Relaxed structures from a DFT study of SiI4 adsorbed on Si-terminated C54-TiSi2(111)

They can include metastable forms and reference structures, such as a clean host or a free molecule. Learned potentials proposed many of the starting structures, and made any amorphous part.

A slab (I4Si49Ti24), relaxed in rev-vdW-DF2 with the first 30 atoms held:
77
Lattice="11.8869 0 0 -3.2621 11.4608 0 0 0 27.5" pbc="T T F"
Si 0.07 2.651 6
Si 6.014 2.651 6
Si 2.945 6.471 6
Si 8.889 6.471 6
Si -0.123 10.292 6
Si 5.82 10.292 6
Si 3.042 1.896 6.934
Si 8.986 1.896 6.934
Si -0.026 5.716 6.934
Si 5.917 5.716 6.934
Si 2.849 9.536 6.934
Si 8.792 9.536 6.934
Ti 5.072 0.384 7.256
Ti 11.016 0.384 7.256
Ti 2.004 4.204 7.256
Ti 7.947 4.204 7.256
Ti -1.065 8.024 7.256
Ti 4.879 8.024 7.256
Ti -0.968 3.448 8.19
Ti 4.975 3.448 8.19
Ti 1.907 7.269 8.19
Ti 7.85 7.269 8.19
Ti -1.162 11.089 8.19
Ti 4.782 11.089 8.19
Si 1.062 1.936 8.512
Si 7.005 1.936 8.512
Si 3.937 5.757 8.512
Si 9.88 5.757 8.512
Si 0.868 9.577 8.512
Si 6.812 9.577 8.512
Si 3.998 1.213 9.455
Si 9.926 1.225 9.455
Si 0.925 5.032 9.458
Si 6.871 5.032 9.457
Si 3.798 8.85 9.453
Si -2.148 8.857 9.459
Si 2.923 3.453 9.731
Si 8.864 3.461 9.739
Si -0.15 7.275 9.74
Si 5.789 7.266 9.725
Si 2.729 11.098 9.736
Si 8.647 11.111 9.733
Si -0.046 2.698 10.532
Si 5.898 2.7 10.542
Si 2.821 6.518 10.544
Si 8.768 6.518 10.537
Si 5.687 10.344 10.509
Si -0.22 10.357 10.535
Ti 2 1.194 11.132
Ti 7.935 1.178 11.14
Ti -1.077 5.003 11.143
Ti 4.865 5.001 11.119
Ti 1.8 8.824 11.13
Ti 7.731 8.822 11.125
Ti 4.925 0.456 11.895
Ti 1.882 4.287 11.887
Ti 7.791 4.269 11.899
Ti -1.201 8.077 11.911
Ti 4.718 8.08 11.883
Ti 10.892 0.437 12.003
Si 6.676 6.572 12.246
Si -2.28 10.368 12.151
Si 3.805 2.752 12.274
Si 9.738 2.758 12.26
Si 0.752 6.568 12.263
Si 3.595 10.385 12.277
Si 5.913 10.217 12.847
Si 6.139 2.609 12.904
Si 0.194 2.704 12.882
Si 3.089 6.427 12.91
Si 9.003 6.431 12.895
Si 0.022 10.246 12.9
I 11.606 0.467 15.087
I 6.424 8.389 15.894
I -1.44 8.532 16.161
Si 8.356 9.802 16.541
I 8.218 10.507 18.901

A slab (I4Si49Ti24), relaxed in rev-vdW-DF2 with the first 30 atoms held:
77
Lattice="11.8869 0 0 -3.2621 11.4608 0 0 0 27.5" pbc="T T F"
Si 0.07 2.651 6
Si 6.014 2.651 6
Si 2.945 6.471 6
Si 8.889 6.471 6
Si -0.123 10.292 6
Si 5.82 10.292 6
Si 3.042 1.896 6.934
Si 8.986 1.896 6.934
Si -0.026 5.716 6.934
Si 5.917 5.716 6.934
Si 2.849 9.536 6.934
Si 8.792 9.536 6.934
Ti 5.072 0.384 7.256
Ti 11.016 0.384 7.256
Ti 2.004 4.204 7.256
Ti 7.947 4.204 7.256
Ti -1.065 8.024 7.256
Ti 4.879 8.024 7.256
Ti -0.968 3.448 8.19
Ti 4.975 3.448 8.19
Ti 1.907 7.269 8.19
Ti 7.85 7.269 8.19
Ti -1.162 11.089 8.19
Ti 4.782 11.089 8.19
Si 1.062 1.936 8.512
Si 7.005 1.936 8.512
Si 3.937 5.757 8.512
Si 9.88 5.757 8.512
Si 0.868 9.577 8.512
Si 6.812 9.577 8.512
Si 3.997 1.21 9.46
Si 9.942 1.211 9.458
Si 0.928 5.03 9.459
Si 6.872 5.031 9.457
Si -2.139 8.85 9.458
Si 3.803 8.852 9.457
Si 2.919 3.451 9.734
Si 8.865 3.453 9.737
Si -0.148 7.273 9.737
Si 5.797 7.271 9.734
Si 2.727 11.094 9.737
Si 8.67 11.091 9.736
Si -0.049 2.702 10.54
Si 5.895 2.702 10.543
Si 2.821 6.522 10.531
Si 8.768 6.521 10.538
Si -0.242 10.341 10.543
Si 5.698 10.347 10.534
Ti 1.992 1.183 11.128
Ti 7.936 1.186 11.127
Ti -1.077 5.004 11.131
Ti 4.864 5.003 11.119
Ti 1.801 8.824 11.13
Ti 7.741 8.824 11.12
Ti 4.925 0.448 11.904
Ti 10.868 0.451 11.899
Ti 1.857 4.269 11.899
Ti 7.8 4.271 11.9
Ti -1.213 8.09 11.902
Ti 4.73 8.093 11.893
Si 3.808 2.752 12.264
Si 9.75 2.752 12.265
Si 0.74 6.574 12.268
Si 6.676 6.573 12.258
Si -2.334 10.39 12.27
Si 3.619 10.396 12.264
Si 0.198 2.608 12.901
Si 6.144 2.607 12.905
Si 3.079 6.42 12.887
Si 9.008 6.435 12.9
Si 0.007 10.245 12.904
Si 5.956 10.242 12.896
I 5.416 5.261 15.79
I 7.435 8.72 15.968
I 3.419 8.761 16.025
Si 5.425 7.528 16.76
I 5.46 7.398 19.208

A slab (I4Si49Ti24), relaxed in rev-vdW-DF2 with the first 30 atoms held:
77
Lattice="11.8869 0 0 -3.2621 11.4608 0 0 0 27.5" pbc="T T F"
Si 0.07 2.651 6
Si 6.014 2.651 6
Si 2.945 6.471 6
Si 8.889 6.471 6
Si -0.123 10.292 6
Si 5.82 10.292 6
Si 3.042 1.896 6.934
Si 8.986 1.896 6.934
Si -0.026 5.716 6.934
Si 5.917 5.716 6.934
Si 2.849 9.536 6.934
Si 8.792 9.536 6.934
Ti 5.072 0.384 7.256
Ti 11.016 0.384 7.256
Ti 2.004 4.204 7.256
Ti 7.947 4.204 7.256
Ti -1.065 8.024 7.256
Ti 4.879 8.024 7.256
Ti -0.968 3.448 8.19
Ti 4.975 3.448 8.19
Ti 1.907 7.269 8.19
Ti 7.85 7.269 8.19
Ti -1.162 11.089 8.19
Ti 4.782 11.089 8.19
Si 1.062 1.936 8.512
Si 7.005 1.936 8.512
Si 3.937 5.757 8.512
Si 9.88 5.757 8.512
Si 0.868 9.577 8.512
Si 6.812 9.577 8.512
Si 3.997 1.209 9.457
Si 9.938 1.212 9.455
Si 0.923 5.034 9.462
Si 6.869 5.031 9.454
Si -2.159 8.868 9.453
Si 3.802 8.854 9.456
Si 8.858 3.448 9.726
Si 2.919 3.451 9.736
Si -0.175 7.287 9.738
Si 5.797 7.279 9.736
Si 2.729 11.094 9.726
Si 8.67 11.104 9.739
Si -0.054 2.697 10.546
Si 5.893 2.698 10.542
Si 2.854 6.541 10.541
Si 8.769 6.533 10.503
Si -0.254 10.332 10.518
Si 5.701 10.34 10.543
Ti 1.992 1.18 11.132
Ti 7.935 1.183 11.117
Ti -1.09 5.001 11.127
Ti 4.864 4.997 11.12
Ti 1.803 8.837 11.132
Ti 7.742 8.818 11.143
Ti 4.957 0.468 11.883
Ti 10.857 0.452 11.897
Ti 1.872 4.253 11.906
Ti 7.792 4.262 11.89
Ti 4.723 8.094 11.897
Ti -1.191 8.095 12.013
Si 0.779 6.543 12.166
Si 3.818 2.744 12.264
Si 9.751 2.75 12.255
Si 6.647 6.561 12.262
Si -2.342 10.404 12.262
Si 3.619 10.398 12.271
Si 8.965 6.4 12.835
Si 0.199 2.615 12.908
Si 6.156 2.609 12.908
Si 3.098 6.402 12.91
Si 5.955 10.241 12.908
Si -0.014 10.368 12.857
I -0.459 7.657 14.931
I 7.467 8.159 15.821
I -1.918 11.302 16.114
Si -2.141 8.866 16.472
I -1.613 8.269 18.805

A slab (I4Si49Ti24), relaxed in rev-vdW-DF2 with the first 30 atoms held:
77
Lattice="11.8869 0 0 -3.2621 11.4608 0 0 0 27.5" pbc="T T F"
Si 0.07 2.651 6
Si 6.014 2.651 6
Si 2.945 6.471 6
Si 8.889 6.471 6
Si -0.123 10.292 6
Si 5.82 10.292 6
Si 3.042 1.896 6.934
Si 8.986 1.896 6.934
Si -0.026 5.716 6.934
Si 5.917 5.716 6.934
Si 2.849 9.536 6.934
Si 8.792 9.536 6.934
Ti 5.072 0.384 7.256
Ti 11.016 0.384 7.256
Ti 2.004 4.204 7.256
Ti 7.947 4.204 7.256
Ti -1.065 8.024 7.256
Ti 4.879 8.024 7.256
Ti -0.968 3.448 8.19
Ti 4.975 3.448 8.19
Ti 1.907 7.269 8.19
Ti 7.85 7.269 8.19
Ti -1.162 11.089 8.19
Ti 4.782 11.089 8.19
Si 1.062 1.936 8.512
Si 7.005 1.936 8.512
Si 3.937 5.757 8.512
Si 9.88 5.757 8.512
Si 0.868 9.577 8.512
Si 6.812 9.577 8.512
Si 3.995 1.209 9.456
Si 9.942 1.21 9.46
Si 0.928 5.031 9.459
Si 6.874 5.032 9.457
Si -2.14 8.851 9.459
Si 3.805 8.85 9.459
Si 2.921 3.453 9.734
Si 8.866 3.451 9.734
Si -0.148 7.274 9.736
Si 5.795 7.272 9.739
Si 2.727 11.091 9.734
Si 8.671 11.092 9.738
Si -0.049 2.701 10.539
Si 5.887 2.703 10.527
Si 2.825 6.524 10.543
Si 8.77 6.524 10.538
Si -0.244 10.342 10.538
Si 5.701 10.343 10.544
Ti 1.993 1.185 11.128
Ti 7.932 1.185 11.126
Ti -1.076 5.004 11.13
Ti 4.867 5.003 11.117
Ti 1.799 8.826 11.128
Ti 7.743 8.824 11.13
Ti 10.868 0.449 11.903
Ti 4.926 0.45 11.894
Ti 1.857 4.27 11.896
Ti 7.801 4.272 11.893
Ti -1.21 8.09 11.902
Ti 4.729 8.089 11.904
Si 9.746 2.75 12.265
Si 3.814 2.755 12.261
Si 0.745 6.572 12.261
Si 6.675 6.57 12.275
Si -2.33 10.394 12.271
Si 3.615 10.393 12.262
Si 0.196 2.611 12.898
Si 6.15 2.606 12.885
Si 3.083 6.417 12.907
Si 9.013 6.428 12.897
Si 5.948 10.249 12.908
Si 0.007 10.25 12.897
I 5.122 5.036 15.821
I 2.951 1.667 15.98
I 6.955 1.464 16.176
Si 4.971 2.789 16.827
I 4.879 2.954 19.272

A slab (I4Si49Ti24), relaxed in rev-vdW-DF2 with the first 30 atoms held:
77
Lattice="11.8869 0 0 -3.2621 11.4608 0 0 0 27.5" pbc="T T F"
Si 0.07 2.651 6
Si 6.014 2.651 6
Si 2.945 6.471 6
Si 8.889 6.471 6
Si -0.123 10.292 6
Si 5.82 10.292 6
Si 3.042 1.896 6.934
Si 8.986 1.896 6.934
Si -0.026 5.716 6.934
Si 5.917 5.716 6.934
Si 2.849 9.536 6.934
Si 8.792 9.536 6.934
Ti 5.072 0.384 7.256
Ti 11.016 0.384 7.256
Ti 2.004 4.204 7.256
Ti 7.947 4.204 7.256
Ti -1.065 8.024 7.256
Ti 4.879 8.024 7.256
Ti -0.968 3.448 8.19
Ti 4.975 3.448 8.19
Ti 1.907 7.269 8.19
Ti 7.85 7.269 8.19
Ti -1.162 11.089 8.19
Ti 4.782 11.089 8.19
Si 1.062 1.936 8.512
Si 7.005 1.936 8.512
Si 3.937 5.757 8.512
Si 9.88 5.757 8.512
Si 0.868 9.577 8.512
Si 6.812 9.577 8.512
Si 3.996 1.214 9.456
Si 9.922 1.228 9.453
Si 0.929 5.029 9.457
Si 6.87 5.032 9.456
Si -2.145 8.854 9.462
Si 3.801 8.851 9.454
Si 2.923 3.454 9.727
Si 8.863 3.464 9.739
Si -0.15 7.271 9.736
Si 5.789 7.268 9.726
Si 2.728 11.099 9.737
Si 8.643 11.107 9.738
Si -0.06 2.692 10.518
Si 5.895 2.699 10.543
Si 2.825 6.519 10.543
Si 8.765 6.516 10.546
Si -0.214 10.362 10.541
Si 5.701 10.353 10.503
Ti 1.997 1.196 11.132
Ti 7.936 1.178 11.143
Ti -1.076 5 11.133
Ti 4.867 5.002 11.117
Ti 1.796 8.818 11.12
Ti 7.729 8.821 11.127
Ti 4.917 0.454 11.898
Ti 1.888 4.288 11.883
Ti 7.79 4.272 11.898
Ti -1.196 8.073 11.906
Ti 4.724 8.082 11.89
Ti 10.891 0.454 12.013
Si -2.29 10.362 12.164
Si 3.812 2.756 12.271
Si 9.74 2.763 12.261
Si 0.751 6.564 12.264
Si 6.683 6.57 12.255
Si 3.579 10.381 12.262
Si 5.896 10.22 12.836
Si 6.147 2.602 12.907
Si 0.181 2.726 12.857
Si 3.088 6.429 12.908
Si 9.018 6.436 12.908
Si 0.03 10.222 12.91
I 11.627 0.017 14.929
I 7.668 0.502 15.83
I 10.157 3.659 16.103
Si 9.945 1.223 16.472
I 10.481 0.641 18.808
